Relaxed structures: TiTl on amorphous HfO2

The learned potential PET-MAD made the oxide and the electrode by melting and quenching. DFT then relaxed the atoms toward forces of 0.1 eV/Å.

A periodic stack of oxide and electrode (Hf42O84Ti26Tl26), relaxed in r2SCAN:
178
Lattice="10.5 0 0 0 10.5 0 0 0 26.5216" pbc="T T T"
O 9.685 0.083 0.119
O 3.595 3.728 0.091
Hf 2.874 1.787 0.212
O 1.628 5.875 0.29
O 8.533 3.303 0.453
Hf 5.454 10.212 0.548
Hf 6.538 2.773 0.573
Hf 5.889 6.848 0.753
O 1.495 8.416 0.786
O 4.329 8.501 0.858
O 7 8.757 0.983
O 4.054 6.061 1.112
O 4.802 1.652 1.324
O 9.92 5.255 1.295
O 9.595 8.116 1.295
Hf 10.398 3.308 1.497
O 2.247 0.435 1.608
Hf 0.243 9.896 1.676
O 7.503 6.062 1.837
Hf 0.615 6.791 1.905
O 1.977 3.037 2.015
O 5.651 3.935 2.181
Hf 3.669 4.374 2.183
O 10.38 1.457 2.326
O 7.296 2.121 2.556
O 5.498 10.163 2.604
Hf 7.972 8.097 2.716
O 8.877 9.968 2.832
O 5.745 7.525 3.032
O 2.417 7.554 2.998
Hf 4.142 8.734 3.134
Hf 7.309 4.346 3.396
O 1.234 5.309 3.408
Hf 2.106 1.344 3.467
Hf 5.523 1.545 3.496
O 9.639 7.113 3.546
O 9.251 3.537 3.55
O 1.006 10.007 3.731
Hf 8.822 1.231 3.759
O 3.747 2.684 3.755
O 4.051 5.345 3.914
O 3.756 0.169 4.351
O 6.986 0.703 4.695
O 6.121 3.345 4.673
O 7.458 5.805 4.745
O 7.564 8.373 4.708
O 0.883 2.183 4.764
Hf 2.508 6.539 4.756
Hf 0.516 4.107 4.903
O 4.039 7.94 5.061
Hf 5.864 6.956 5.415
O 9.362 0.386 5.526
Hf 4.273 3.887 5.547
Hf 9.229 6.892 5.479
O 0.9 7.526 5.48
Hf 0.483 9.559 5.636
O 2.287 4.67 5.73
O 9.838 5.121 6.047
Hf 7.645 9.792 6.165
O 5.047 5.482 6.388
Hf 3.878 0.262 6.513
O 4.06 2.168 6.539
O 9.375 8.582 6.557
O 1.943 10.319 6.576
O 5.733 10.092 6.847
O 6.698 7.804 6.992
Ti 6.001 8.884 8.502
Tl 10.102 1.814 8.826
Tl 7.484 3.775 8.882
Tl 3.309 9.448 9.286
Tl 8.714 9.414 9.317
Tl 4.724 6.579 9.809
Tl 10.412 4.649 9.923
Tl 6.538 0.969 10.036
Tl 2.382 2.516 10.296
Tl 1.12 7.591 10.258
Tl 7.654 6.572 10.796
Ti 0.826 10.407 10.821
Ti 5.197 3.666 10.877
Ti 2.615 5.188 11.31
Ti 4.202 0.703 11.422
Tl 9.055 1.366 11.9
Ti 5.953 8.755 11.886
Ti 9.333 8.762 12.04
Ti 3.588 8.214 12.074
Ti 10.262 6.171 12.379
Ti 8.122 4.149 12.46
Ti 0.555 3.583 12.635
Ti 5.279 5.65 12.631
Ti 6.184 2.073 12.85
Tl 2.022 0.956 13.134
Ti 1.378 8.666 13.058
Ti 3.686 3.212 13.163
Ti 7.681 6.821 13.7
Ti 4.595 10.24 13.866
Tl 2.14 5.883 13.963
Tl 7.402 9.801 14.131
Ti 10.142 10.361 14.375
Ti 4.909 7.45 14.581
Ti 8.444 2.26 14.655
Ti 6.685 4.396 14.672
Ti 9.504 4.915 14.72
Ti 10.188 7.755 14.968
Tl 0.844 2.601 15.294
Tl 2.378 9.837 15.745
Tl 5.465 1.895 15.813
Tl 4.16 4.666 15.972
Tl 7.482 6.525 16.568
Ti 8.732 9.117 16.632
Tl 2.21 7.089 16.753
Tl 5.654 9.393 16.796
Tl 8.685 3.655 17.328
Tl 0.14 0.517 17.474
Ti 2.89 1.64 17.454
Tl 1.5 4.163 17.643
Ti 10.159 6.388 17.633
Tl 4.87 6.667 18.427
Tl 7.612 0.97 18.461
O 3.012 1.191 19.336
O 10.184 6.522 19.519
O 6.914 4.557 19.751
Hf 1.248 2.135 20.097
Hf 8.112 6.115 20.102
O 7.431 7.916 20.111
O 5.41 10.024 20.45
O 1.625 4.028 20.575
O 9.975 1.848 20.783
Hf 4.076 0.782 21.05
Hf 0.875 5.883 21.121
O 4.569 2.87 21.159
Hf 6.242 4.032 21.49
Hf 6.848 9.144 21.501
O 9.438 5.54 21.639
O 8.915 9.829 21.564
O 2.925 5.949 21.656
O 2.28 1.814 21.888
O 6.922 5.89 21.911
O 2.992 9.549 21.995
O 7.837 3.123 22.238
Hf 3.005 3.835 22.244
Hf 8.838 1.246 22.275
O 0.967 7.606 22.261
O 6.862 0.633 22.409
O 5.258 7.937 22.585
Hf 3.235 7.649 22.747
O 0.954 4.669 23.006
O 4.88 4.67 23.04
Hf 9.991 8.784 22.983
O 4.454 0.875 23.144
O 7.944 8.14 23.141
Hf 9.227 4.387 23.252
O 0.489 0.043 23.364
O 9.825 2.519 23.697
Hf 2.734 0.077 23.8
Hf 6.612 6.825 23.755
O 2.933 3.401 24.243
O 8.509 0.327 24.323
Hf 6.146 0.82 24.313
O 7.63 5.055 24.288
O 2.764 6.138 24.522
O 2.908 8.697 24.525
O 9.883 8.432 24.888
Hf 4.732 4.481 25.031
Hf 10.327 1.146 25.05
O 5.859 2.747 25.067
Hf 1.463 4.676 25.058
O 9.988 5.112 25.061
O 6.261 9.442 25.077
O 5.097 6.621 25.263
O 1.736 0.725 25.433
O 4.181 0.55 25.626
O 7.598 7.133 25.757
Hf 8.28 9.182 25.79
O 0.762 2.871 26.203
Hf 2.912 7.405 26.241
Hf 8.406 5.346 26.332
O 6.983 0.886 26.444
O 6.334 4.803 26.468

A periodic stack of oxide and electrode (Hf42O84Ti26Tl26), relaxed in r2SCAN:
178
Lattice="10.5 0 0 0 10.5 0 0 0 26.6325" pbc="T T T"
O 5.513 3.639 0.021
Hf 1.194 0.353 0.241
O 0.606 8.921 0.273
O 9.325 0.438 0.552
Hf 4.833 5.585 0.621
O 9.27 7.209 0.578
O 7.362 9.021 0.635
O 3.052 7.283 0.66
Hf 7.885 3.63 0.759
O 7.058 5.415 0.858
Hf 3.868 2.746 1.117
O 5.578 1.239 1.155
Hf 0.936 7.148 1.164
O 2.576 9.933 1.625
O 9.811 3.271 1.669
O 1.929 3.382 1.71
Hf 7.537 7.263 1.679
O 5.485 7.211 1.782
Hf 4.188 8.793 1.919
O 0.788 0.915 2.17
O 4.356 4.53 2.216
Hf 9.314 1.249 2.503
O 7.577 2.646 2.537
O 0.217 5.745 2.461
O 0.619 8.177 2.94
O 4.085 2.148 3.036
O 7.746 0.159 3.143
Hf 6.005 1.325 3.187
O 8.487 8.071 3.192
O 5.021 9.999 3.235
Hf 0.694 3.906 3.348
Hf 1.454 9.91 3.397
O 7.399 5.604 3.609
O 3.183 8.294 3.713
O 2.269 5.208 4.052
O 9.744 2.467 4.18
Hf 3.872 3.94 4.189
Hf 9.974 6.851 4.218
O 10.116 10.456 4.232
O 6.008 3.017 4.492
O 2.017 2.817 4.577
Hf 8.058 3.808 4.618
O 9.838 4.881 4.684
Hf 7.84 9.336 4.782
O 2.579 0.086 4.937
O 4.638 5.751 4.979
Hf 2.858 6.926 5.11
O 6.106 8.372 5.13
O 6.248 0.452 5.197
Hf 6.596 6.364 5.23
Hf 4.466 9.65 5.323
O 0.93 7.275 5.489
O 8.488 7.429 5.56
Hf 9.669 1.189 5.889
Hf 2.567 1.711 6.149
O 8.009 2.32 6.115
O 4.069 3.147 6.135
O 7.228 4.796 6.166
Hf 5.84 2.105 6.358
O 3.716 8.169 6.376
O 8.687 10.083 6.418
O 4.319 0.693 6.734
O 0.777 1.537 6.943
Tl 9.951 8.006 7.799
Tl 0.244 4.521 9.056
Tl 6.317 2.994 9.167
Tl 6.567 7.64 9.224
Tl 3.555 5.084 9.566
Tl 3.004 1.778 9.858
Tl 10.406 9.932 10.492
Tl 7.709 1.207 11.041
Tl 9.209 6.738 11.05
Tl 2.877 9.454 11.051
Tl 6.184 5.037 11.272
Tl 0.288 2.202 11.565
Tl 5.796 8.629 11.931
Tl 1.246 5.19 12.053
Ti 3.679 6.702 12.131
Ti 8.539 9.301 12.532
Ti 8.924 4.201 12.625
Ti 3.785 4.029 12.83
Ti 0.815 8.015 12.764
Tl 2.96 1.378 13.24
Ti 7.527 6.576 13.34
Ti 5.761 0.65 13.408
Ti 0.444 0.026 13.821
Ti 8.633 1.478 13.835
Tl 6.422 3.366 13.795
Ti 3.325 8.904 13.831
Ti 0.631 3.205 14.285
Ti 10.092 6.012 14.372
Ti 2.399 5.79 14.619
Tl 5.152 5.971 14.816
Ti 6.095 8.79 14.876
Ti 8.617 9.479 15.132
Ti 8.725 3.931 15.448
Ti 3.909 3.329 15.528
Tl 0.971 8.32 15.563
Ti 4.267 0.173 15.764
Ti 6.641 1.307 15.928
Ti 9.738 1.287 16.164
Tl 8.177 6.798 16.261
Tl 1.937 1.587 16.576
Tl 3.863 7.981 16.666
Tl 0.873 4.417 16.832
Tl 6.274 4.006 17.2
Ti 6.591 9.588 17.385
Ti 3.542 5.173 17.77
Tl 9.617 9.281 17.856
Ti 4.514 1.782 17.999
Ti 1.057 7.001 18.093
Ti 2.001 9.682 18.073
Tl 6.207 6.855 18.355
Tl 8.194 1.738 18.459
Ti 3.411 7.232 19.329
O 3.519 4.976 19.817
O 0.037 6.497 19.806
O 1.557 10.423 19.797
O 4.236 1.581 19.95
Hf 1.464 5.025 20.244
O 9.055 8.456 20.444
Hf 0.741 8.613 20.558
O 1.537 2.903 20.722
Hf 5.248 5.28 20.89
O 4.577 7.395 20.915
O 7.902 1.065 20.954
Hf 2.504 1.178 21.015
O 6.247 3.492 20.989
Hf 5.949 1.431 21.293
O 9.781 4.393 21.295
O 6.107 9.848 21.404
Hf 9.189 6.556 21.523
O 7.186 5.733 21.637
Hf 8.272 9.681 21.753
Hf 4.398 9.013 22.026
O 2.334 9.294 21.961
O 1.984 4.978 22.245
O 0.376 7.422 22.209
O 10.204 9.925 22.299
O 4.132 0.716 22.381
Hf 7.921 3.818 22.37
Hf 0.684 3.383 22.657
O 7.792 7.934 22.678
O 4.676 5.537 22.773
O 1.748 1.632 22.949
O 6.753 2.142 23.062
O 9.392 2.616 23.37
O 9.114 5.511 23.355
Hf 0.91 8.898 23.64
Hf 6.469 6.644 23.652
O 5.061 8.308 23.741
O 6.865 4.542 24.009
O 3.996 3.186 24.081
Hf 3.047 5.175 24.1
O 2.336 7.138 24.248
Hf 3.259 1.246 24.313
O 1.341 4.015 24.463
Hf 5.875 2.944 24.719
O 10.03 7.865 24.68
O 2.611 9.782 24.748
O 5.188 0.963 24.922
O 7.932 10.302 24.934
Hf 9.232 1.48 25.045
O 0.037 10.368 24.952
Hf 9.3 6.04 25.263
O 4.753 6.278 25.268
O 7.524 7.003 25.264
Hf 3.711 8.088 25.359
O 0.398 2.069 25.993
O 7.473 2.123 25.985
O 9.234 4.123 25.964
Hf 9.146 9.051 26.116
Hf 6.352 0.089 26.338
O 2.871 1.556 26.341
O 0.668 5.859 26.271
O 3.088 4.513 26.354
Hf 0.99 3.898 26.584
O 4.798 9.293 26.611

A periodic stack of oxide and electrode (Hf42O84Ti26Tl26), relaxed in r2SCAN:
178
Lattice="10.5 0 0 0 10.5 0 0 0 26.6115" pbc="T T T"
Hf 6.037 1.553 0.115
Hf 3.627 3.712 0.116
Hf 8.628 9.161 0.21
Hf 5.834 6.549 0.382
O 10.138 7.877 0.45
O 2.164 0 0.623
O 2.13 4.897 0.789
O 4.697 0.187 1.01
O 7.067 8.281 1.099
O 10.221 5.045 1.195
O 5.28 3.067 1.335
O 7.513 5.67 1.25
O 2.096 7.58 1.252
O 7.317 0.5 1.371
O 4.572 8.157 1.396
O 0.394 2.047 1.478
O 8.406 3.292 1.773
O 4.546 5.663 1.817
O 2.915 2.649 1.863
O 9.781 9.925 1.875
Hf 9.034 1.381 2.057
Hf 1.096 3.837 2.216
Hf 0.438 8.302 2.405
Hf 6 9.49 2.416
Hf 3.167 0.718 2.492
Hf 3.576 7.159 2.928
Hf 8.464 5.133 3.01
O 9.622 6.881 3.134
O 2.084 9.594 3.097
Hf 4.698 4.054 3.17
O 4.785 0.26 3.621
O 2.501 4.298 3.636
O 6.508 4.747 3.645
O 10.111 3.989 3.75
O 5 8.285 3.828
O 7.435 9.485 3.814
O 1.799 6.984 3.868
O 9.073 1.39 3.975
O 2.347 1.355 4.4
O 10.403 9.031 4.385
O 4.245 5.847 4.461
O 4.854 2.944 4.888
O 8.073 6.065 4.969
Hf 1.531 10.13 5.034
Hf 9.66 7.261 5.233
Hf 2.092 5.426 5.312
Hf 8.524 10.215 5.282
Hf 9.993 2.641 5.386
Hf 6.088 6.13 5.437
Hf 5.037 9.636 5.554
O 1.259 3.513 5.867
O 3.077 9.337 5.877
O 6.779 0.433 5.985
O 10.489 0.729 5.954
Hf 3.166 2.638 6.037
O 8.269 2.873 6.216
O 0.525 6.266 6.2
O 5.74 7.896 6.257
Hf 6.291 2.434 6.402
O 8.772 8.593 6.351
O 4.422 1.048 6.703
O 3.382 4.663 6.654
O 6.079 4.673 6.776
Ti 4.669 4.352 8.076
Ti 4.389 1.715 8.584
Tl 0.713 7.533 8.833
Tl 1.962 3.334 9.156
Tl 0.077 0.26 9.305
Tl 9.381 3.526 9.394
Tl 7.924 7.664 9.827
Ti 6.744 2.36 9.928
Tl 3.6 6.184 10.035
Tl 5.164 9.91 10.111
Tl 6.591 5.187 10.634
Tl 2.666 0.99 11.045
Ti 4.411 3.356 11.069
Ti 2.599 8.542 11.343
Ti 7.505 9.748 11.789
Tl 10.187 8.684 11.903
Tl 9.442 1.545 12.015
Tl 1.124 6.058 11.972
Ti 5.314 7.648 12.181
Ti 1.388 3.202 12.374
Tl 6.081 1.553 12.637
Tl 9.146 4.607 12.722
Ti 3.719 5.253 13.06
Ti 4.071 10.034 13.104
Ti 1.322 0.041 13.388
Ti 6.198 4.457 13.374
Ti 7.861 7.426 13.36
Ti 3.237 2.396 13.893
Ti 2.869 7.775 13.978
Ti 8.876 10.256 14.193
Ti 6.307 9.362 14.263
Ti 0.302 2.028 14.839
Ti 5.473 6.882 14.872
Tl 0.083 7.914 14.941
Tl 7.96 2.482 14.975
Tl 1.518 4.724 15.05
Ti 5.113 1.458 15.437
Tl 7.996 5.441 15.708
Tl 2.853 10.275 15.729
Tl 4.602 4.289 15.837
Ti 7.89 8.156 16.226
Ti 5.091 8.778 16.836
Tl 7.182 0.309 17.012
Tl 2.869 6.887 16.99
Tl 10.378 10.294 16.989
Tl 10.339 3.94 17.539
Tl 2.686 2.229 17.553
Ti 10.492 7.038 17.654
Tl 6.712 3.427 17.947
Ti 5.661 6.412 18.117
Ti 8.312 6.038 18.614
Ti 7.173 8.52 18.748
O 0.385 7.435 19.518
O 3.01 9.166 19.925
Hf 1.052 9.384 19.878
O 4.982 6.304 20.174
O 4.642 0.983 20.415
O 9.561 2.967 20.38
O 3.321 3.692 20.411
O 1.175 0.892 20.526
O 6.37 8.726 20.512
O 8.685 5.734 20.573
O 9.621 9.755 20.614
O 7.795 0.919 20.949
O 6.679 3.624 20.853
Hf 2.896 1.907 21.058
Hf 6.739 6.628 21.087
Hf 4.514 9.522 21.12
Hf 9.803 1.271 21.292
Hf 3.629 5.334 21.338
Hf 0.086 6.729 21.404
Hf 6.112 1.865 21.572
Hf 8.479 3.988 21.697
O 1.794 5.815 21.728
Hf 8.007 9.446 21.848
O 1.176 8.482 21.917
O 3.064 0.184 22.381
O 9.22 7.76 22.502
O 6.05 10.376 22.55
O 4.421 2.339 22.649
O 1.895 2.673 22.846
O 9.931 5.197 22.809
O 4.101 8.375 22.774
O 9.582 2.588 22.911
O 7.255 5.366 22.851
O 6.803 7.88 22.874
O 4.604 5.08 22.998
O 8.939 0.143 23.163
O 7.054 2.709 23.319
Hf 2.304 9.06 23.457
Hf 0.651 3.907 23.868
Hf 8.379 6.676 24.014
Hf 3.283 1.509 24.087
Hf 5.877 4.273 24.219
Hf 5.885 9.157 24.255
O 1.48 0.271 24.475
Hf 8.484 1.63 24.475
O 1.687 5.224 24.84
O 3.989 10.131 24.85
O 7.906 8.348 25.095
O 6.769 0.324 25.217
O 2.072 8.014 25.246
O 4.76 2.511 25.298
O 10.046 2.939 25.364
O 7.116 5.558 25.362
O 9.677 5.833 25.379
O 2.244 2.559 25.616
O 5.073 7.902 25.612
O 7.431 2.875 25.901
O 4.775 5.087 25.863
O 9.413 0.493 26.057
Hf 0.859 1.152 26.197
Hf 1.011 6.344 26.356
Hf 3.385 8.96 26.538
Hf 8.597 4.467 26.599
